Relaxed structures from a DFT study of Cl2 adsorbed on fluorinated α-Al2O3(0001), with 15.3 bridging F per nm²

They can include metastable forms and reference structures, such as a clean host or a free molecule. Learned potentials proposed many of the starting structures, and made any amorphous part.

A slab (Al42Cl2F42O42), relaxed in r2SCAN+rVV10 with the first 28 atoms held:
128
Lattice="12.5758 0 0 -6.2879 10.891 0 0 0 23" pbc="T T F"
F 10.91 0.639 5
F 1.387 1.123 5.001
F 3.873 1.349 5.001
F 6.419 2.195 5.001
F 9.472 2.679 5
F -0.618 2.905 5
F 1.928 3.751 5
F 4.981 4.235 5
F 7.466 4.461 5
F -2.563 5.307 5
F 0.489 5.791 5
F 2.975 6.017 5
F 5.521 6.863 5
F -4.002 7.347 5
F -1.516 7.573 5
F 1.03 8.419 5.001
F 4.082 8.903 5
F 6.568 9.129 5
F -3.462 9.975 5
F -0.409 10.459 5
F 2.077 10.684 5
Al 5.391 1.038 5.824
Al 0.899 2.593 5.824
Al 8.984 4.149 5.824
Al 4.492 5.705 5.824
Al 0.001 7.261 5.824
Al -4.49 8.817 5.824
Al 3.594 10.373 5.824
Al 2.696 0.519 6.153
Al 10.78 2.075 6.152
Al 6.289 3.631 6.152
Al 1.797 5.186 6.152
Al -2.694 6.742 6.152
Al 5.39 8.298 6.152
Al 0.899 9.854 6.152
O 4.28 0.076 7.066
O 6.778 0.556 7.066
O 9.605 0.924 7.066
O -0.212 1.632 7.066
O 2.287 2.112 7.066
O 5.113 2.48 7.066
O 7.873 3.188 7.066
O 10.371 3.668 7.066
O 0.622 4.035 7.065
O 3.382 4.744 7.065
O 5.88 5.224 7.066
O 8.707 5.592 7.066
O -1.11 6.3 7.066
O 1.388 6.779 7.066
O 4.215 7.147 7.065
O 6.975 7.856 7.066
O -3.103 8.336 7.066
O -0.276 8.703 7.066
O 2.484 9.412 7.066
O 4.982 9.891 7.066
O -4.768 10.259 7.066
Al 0.001 0 7.882
Al 8.085 1.556 7.882
Al 3.594 3.112 7.881
Al -0.897 4.668 7.881
Al 7.187 6.224 7.881
Al 2.696 7.779 7.882
Al -1.795 9.336 7.881
Al 5.39 1.038 8.426
Al 0.899 2.593 8.425
Al 8.984 4.149 8.425
Al 4.493 5.705 8.425
Al 0.001 7.261 8.425
Al -4.49 8.817 8.425
Al 3.594 10.372 8.426
O 8.362 0.113 9.242
O 11.188 0.482 9.242
O 1.112 0.961 9.242
O 3.87 1.669 9.242
O 6.697 2.039 9.242
O 9.197 2.517 9.242
O -0.622 3.224 9.241
O 2.206 3.594 9.241
O 4.706 4.073 9.242
O 7.463 4.781 9.242
O -2.286 5.15 9.242
O 0.213 5.628 9.24
O 2.973 6.336 9.24
O 5.8 6.706 9.241
O 8.299 7.185 9.242
O -1.519 7.892 9.242
O 1.308 8.263 9.24
O 3.808 8.74 9.242
O 6.565 9.448 9.242
O -3.184 9.817 9.242
O -0.684 10.296 9.241
Al 2.696 0.519 10.163
Al 10.78 2.074 10.163
Al 6.288 3.631 10.163
Al 1.797 5.186 10.159
Al -2.694 6.742 10.161
Al 5.39 8.298 10.162
Al 0.899 9.854 10.162
Al 0.001 0 10.477
Al 8.085 1.556 10.477
Al 3.594 3.113 10.477
Al -0.897 4.667 10.476
Al 7.187 6.224 10.476
Al 2.696 7.78 10.478
Al -1.795 9.336 10.476
F 7.056 0.402 11.31
F 9.6 1.243 11.311
F -0.485 1.468 11.311
F 2.565 1.957 11.311
F 5.108 2.799 11.311
F 7.599 3.025 11.311
F -1.926 3.513 11.311
F 0.618 4.352 11.309
F 3.108 4.582 11.31
F 6.158 5.069 11.311
F 8.702 5.911 11.311
F -1.384 6.135 11.312
F 1.659 6.623 11.298
F 4.212 7.464 11.31
F 6.702 7.692 11.311
F -2.823 8.18 11.312
F -0.281 9.022 11.31
F 2.21 9.25 11.309
F 5.26 9.735 11.312
F -4.772 10.578 11.311
F -2.282 10.804 11.311
Cl 0.356 7.126 14.206
Cl 2.311 7.486 14.318

A slab (Al42Cl2F42O42), relaxed in r2SCAN+rVV10 with the first 28 atoms held:
128
Lattice="12.5758 0 0 -6.2879 10.891 0 0 0 23" pbc="T T F"
F 10.91 0.639 5
F 1.387 1.123 5.001
F 3.873 1.349 5.001
F 6.419 2.195 5.001
F 9.472 2.679 5
F -0.618 2.905 5
F 1.928 3.751 5
F 4.981 4.235 5
F 7.466 4.461 5
F -2.563 5.307 5
F 0.489 5.791 5
F 2.975 6.017 5
F 5.521 6.863 5
F -4.002 7.347 5
F -1.516 7.573 5
F 1.03 8.419 5.001
F 4.082 8.903 5
F 6.568 9.129 5
F -3.462 9.975 5
F -0.409 10.459 5
F 2.077 10.684 5
Al 5.391 1.038 5.824
Al 0.899 2.593 5.824
Al 8.984 4.149 5.824
Al 4.492 5.705 5.824
Al 0.001 7.261 5.824
Al -4.49 8.817 5.824
Al 3.594 10.373 5.824
Al 2.696 0.519 6.153
Al 10.78 2.075 6.152
Al 6.289 3.631 6.153
Al 1.797 5.186 6.152
Al -2.694 6.742 6.152
Al 5.391 8.298 6.152
Al 0.899 9.854 6.153
O 4.28 0.076 7.067
O 6.778 0.556 7.066
O 9.605 0.924 7.066
O -0.212 1.632 7.066
O 2.287 2.112 7.067
O 5.114 2.48 7.066
O 7.873 3.188 7.066
O 10.372 3.668 7.066
O 0.622 4.036 7.066
O 3.382 4.744 7.066
O 5.88 5.223 7.066
O 8.707 5.592 7.066
O -1.11 6.3 7.066
O 1.389 6.78 7.066
O 4.215 7.147 7.066
O 6.975 7.856 7.066
O -3.102 8.336 7.066
O -0.276 8.704 7.066
O 2.483 9.412 7.066
O 4.982 9.891 7.066
O -4.767 10.259 7.066
Al 0.001 0 7.882
Al 8.086 1.556 7.881
Al 3.594 3.112 7.882
Al -0.897 4.668 7.881
Al 7.187 6.224 7.88
Al 2.696 7.779 7.882
Al -1.795 9.335 7.882
Al 5.39 1.037 8.426
Al 0.899 2.593 8.426
Al 8.984 4.149 8.426
Al 4.492 5.705 8.425
Al 0.002 7.261 8.426
Al -4.49 8.817 8.426
Al 3.594 10.372 8.426
O 8.362 0.113 9.242
O 11.188 0.482 9.243
O 1.112 0.961 9.244
O 3.87 1.668 9.243
O 6.697 2.039 9.242
O 9.197 2.518 9.241
O -0.621 3.224 9.242
O 2.206 3.594 9.242
O 4.705 4.073 9.242
O 7.464 4.78 9.242
O -2.285 5.15 9.242
O 0.215 5.629 9.242
O 2.971 6.336 9.24
O 5.801 6.705 9.24
O 8.3 7.184 9.242
O -1.519 7.892 9.242
O 1.308 8.262 9.242
O 3.808 8.74 9.241
O 6.566 9.448 9.242
O -3.184 9.818 9.242
O -0.684 10.297 9.243
Al 2.695 0.518 10.164
Al 10.78 2.075 10.162
Al 6.288 3.631 10.163
Al 1.798 5.187 10.163
Al -2.693 6.742 10.163
Al 5.392 8.296 10.161
Al 0.9 9.854 10.165
Al 8.084 1.556 10.475
Al 3.594 3.112 10.477
Al -0.897 4.668 10.477
Al 7.188 6.223 10.476
Al 2.697 7.78 10.478
Al -1.795 9.335 10.478
Al 6.287 10.89 10.479
F 7.058 0.401 11.312
F 9.599 1.249 11.31
F -0.488 1.467 11.314
F 2.565 1.957 11.312
F 5.108 2.8 11.312
F 7.599 3.024 11.312
F -1.925 3.513 11.312
F 0.618 4.355 11.312
F 3.108 4.58 11.312
F 6.159 5.069 11.311
F 8.702 5.91 11.311
F -1.383 6.136 11.312
F 1.67 6.624 11.313
F 4.215 7.455 11.301
F 6.702 7.691 11.311
F -2.824 8.18 11.312
F -0.28 9.022 11.312
F 2.212 9.249 11.31
F 5.259 9.731 11.31
F -4.774 10.578 11.313
F -2.282 10.803 11.312
Cl 3.668 10.614 14.133
Cl 3.705 8.634 14.326

A slab (Al42Cl2F42O42), relaxed in r2SCAN+rVV10 with the first 28 atoms held:
128
Lattice="12.5758 0 0 -6.2879 10.891 0 0 0 23" pbc="T T F"
F 10.91 0.639 5
F 1.387 1.123 5.001
F 3.873 1.349 5.001
F 6.419 2.195 5.001
F 9.472 2.679 5
F -0.618 2.905 5
F 1.928 3.751 5
F 4.981 4.235 5
F 7.466 4.461 5
F -2.563 5.307 5
F 0.489 5.791 5
F 2.975 6.017 5
F 5.521 6.863 5
F -4.002 7.347 5
F -1.516 7.573 5
F 1.03 8.419 5.001
F 4.082 8.903 5
F 6.568 9.129 5
F -3.462 9.975 5
F -0.409 10.459 5
F 2.077 10.684 5
Al 5.391 1.038 5.824
Al 0.899 2.593 5.824
Al 8.984 4.149 5.824
Al 4.492 5.705 5.824
Al 0.001 7.261 5.824
Al -4.49 8.817 5.824
Al 3.594 10.373 5.824
Al 2.696 0.519 6.153
Al 10.78 2.075 6.152
Al 6.289 3.631 6.152
Al 1.797 5.186 6.152
Al -2.694 6.742 6.152
Al 5.391 8.298 6.152
Al 0.899 9.854 6.152
O 4.28 0.076 7.066
O 6.778 0.556 7.066
O 9.604 0.924 7.066
O -0.212 1.632 7.065
O 2.287 2.112 7.066
O 5.113 2.48 7.066
O 7.873 3.188 7.066
O 10.371 3.668 7.065
O 0.622 4.036 7.066
O 3.381 4.744 7.066
O 5.88 5.224 7.065
O 8.706 5.591 7.065
O -1.11 6.3 7.066
O 1.388 6.78 7.066
O 4.215 7.148 7.065
O 6.975 7.856 7.065
O -3.103 8.336 7.066
O -0.276 8.704 7.066
O 2.483 9.412 7.066
O 4.981 9.892 7.065
O -4.767 10.259 7.066
Al 0.001 0 7.88
Al 8.085 1.556 7.881
Al 3.594 3.112 7.88
Al -0.898 4.668 7.88
Al 7.187 6.224 7.881
Al 2.695 7.78 7.881
Al -1.796 9.335 7.881
Al 5.391 1.037 8.425
Al 0.899 2.594 8.425
Al 8.983 4.15 8.425
Al 4.492 5.705 8.425
Al 0.001 7.261 8.425
Al -4.491 8.817 8.425
Al 3.593 10.373 8.425
O 8.361 0.113 9.241
O 11.188 0.484 9.241
O 1.112 0.962 9.24
O 3.87 1.669 9.241
O 6.697 2.039 9.241
O 9.197 2.518 9.241
O -0.621 3.225 9.241
O 2.206 3.595 9.241
O 4.706 4.073 9.241
O 7.463 4.78 9.241
O -2.285 5.15 9.24
O 0.215 5.629 9.241
O 2.972 6.336 9.241
O 5.799 6.706 9.239
O 8.299 7.184 9.24
O -1.52 7.892 9.241
O 1.307 8.262 9.241
O 3.807 8.741 9.241
O 6.564 9.45 9.239
O -3.185 9.818 9.242
O -0.685 10.297 9.242
Al 2.695 0.52 10.16
Al 10.78 2.075 10.162
Al 6.289 3.631 10.162
Al 1.797 5.187 10.162
Al -2.694 6.742 10.161
Al 5.39 8.299 10.159
Al 0.898 9.854 10.162
Al -0.001 0 10.474
Al 8.085 1.556 10.476
Al 3.594 3.113 10.475
Al -0.897 4.668 10.475
Al 7.188 6.224 10.477
Al 2.696 7.78 10.476
Al -1.797 9.335 10.477
F 7.056 0.402 11.31
F 9.6 1.243 11.31
F -0.485 1.469 11.31
F 2.565 1.958 11.31
F 5.109 2.799 11.31
F 7.599 3.025 11.31
F -1.927 3.514 11.31
F 0.617 4.354 11.309
F 3.108 4.581 11.31
F 6.159 5.069 11.311
F 8.704 5.905 11.305
F -1.382 6.137 11.309
F 1.667 6.625 11.31
F 4.211 7.466 11.309
F 6.703 7.698 11.299
F -2.826 8.179 11.31
F -0.282 9.022 11.31
F 2.21 9.248 11.31
F 5.259 9.737 11.309
F -4.774 10.583 11.31
F -2.284 10.804 11.311
Cl -4.945 8.929 14.148
Cl 7.519 6.951 14.341

A slab (Al42Cl2F42O42), relaxed in r2SCAN+rVV10 with the first 28 atoms held:
128
Lattice="12.5758 0 0 -6.2879 10.891 0 0 0 23" pbc="T T F"
F 10.91 0.639 5
F 1.387 1.123 5.001
F 3.873 1.349 5.001
F 6.419 2.195 5.001
F 9.472 2.679 5
F -0.618 2.905 5
F 1.928 3.751 5
F 4.981 4.235 5
F 7.466 4.461 5
F -2.563 5.307 5
F 0.489 5.791 5
F 2.975 6.017 5
F 5.521 6.863 5
F -4.002 7.347 5
F -1.516 7.573 5
F 1.03 8.419 5.001
F 4.082 8.903 5
F 6.568 9.129 5
F -3.462 9.975 5
F -0.409 10.459 5
F 2.077 10.684 5
Al 5.391 1.038 5.824
Al 0.899 2.593 5.824
Al 8.984 4.149 5.824
Al 4.492 5.705 5.824
Al 0.001 7.261 5.824
Al -4.49 8.817 5.824
Al 3.594 10.373 5.824
Al 2.696 0.519 6.153
Al 10.78 2.074 6.153
Al 6.289 3.631 6.153
Al 1.797 5.186 6.152
Al -2.694 6.742 6.152
Al 5.39 8.299 6.152
Al 0.899 9.854 6.153
O 4.28 0.076 7.066
O 6.779 0.556 7.066
O 9.605 0.924 7.066
O -0.212 1.632 7.066
O 2.287 2.112 7.066
O 5.114 2.48 7.066
O 7.873 3.188 7.066
O 10.371 3.668 7.066
O 0.622 4.036 7.066
O 3.382 4.744 7.066
O 5.88 5.224 7.066
O 8.706 5.592 7.066
O -1.11 6.3 7.066
O 1.389 6.78 7.066
O 4.215 7.147 7.066
O 6.975 7.856 7.066
O -3.103 8.335 7.066
O -0.276 8.703 7.066
O 2.483 9.412 7.066
O 4.982 9.892 7.066
O -4.767 10.259 7.066
Al 0.001 0 7.883
Al 8.085 1.556 7.881
Al 3.594 3.112 7.881
Al -0.897 4.668 7.881
Al 7.187 6.224 7.88
Al 2.696 7.78 7.881
Al -1.796 9.335 7.881
Al 5.391 1.037 8.426
Al 0.899 2.593 8.426
Al 8.983 4.149 8.425
Al 4.492 5.705 8.426
Al 0.001 7.261 8.426
Al -4.491 8.817 8.426
Al 3.594 10.372 8.426
O 8.362 0.113 9.243
O 11.189 0.482 9.243
O 1.113 0.961 9.242
O 3.871 1.669 9.242
O 6.697 2.038 9.242
O 9.197 2.517 9.242
O -0.622 3.226 9.241
O 2.206 3.594 9.242
O 4.705 4.073 9.242
O 7.463 4.78 9.242
O -2.286 5.151 9.242
O 0.214 5.629 9.242
O 2.972 6.336 9.242
O 5.799 6.705 9.241
O 8.299 7.184 9.241
O -1.519 7.892 9.243
O 1.308 8.262 9.242
O 3.807 8.74 9.242
O 6.565 9.448 9.242
O -3.182 9.817 9.24
O -0.683 10.296 9.242
Al 2.696 0.519 10.162
Al 10.78 2.076 10.161
Al 6.288 3.63 10.163
Al 1.797 5.186 10.163
Al -2.694 6.743 10.163
Al 5.391 8.298 10.163
Al 0.899 9.854 10.164
Al 0.001 0.001 10.481
Al 8.086 1.556 10.477
Al 3.593 3.111 10.477
Al -0.898 4.669 10.475
Al 7.187 6.222 10.474
Al 2.696 7.779 10.477
Al -1.796 9.336 10.477
F 7.058 0.401 11.312
F 9.601 1.244 11.312
F -0.483 1.476 11.306
F 2.564 1.956 11.311
F 5.108 2.798 11.311
F 7.6 3.024 11.311
F -1.927 3.514 11.311
F 0.616 4.354 11.311
F 3.107 4.58 11.312
F 6.159 5.068 11.311
F 8.7 5.911 11.312
F -1.384 6.136 11.312
F 1.667 6.624 11.311
F 4.211 7.465 11.311
F 6.702 7.69 11.308
F -2.825 8.181 11.312
F -0.281 9.022 11.312
F 2.21 9.248 11.311
F 5.259 9.735 11.311
F -4.767 10.573 11.303
F -2.28 10.804 11.31
Cl 0.15 0.098 14.251
Cl 7.194 9.148 14.297
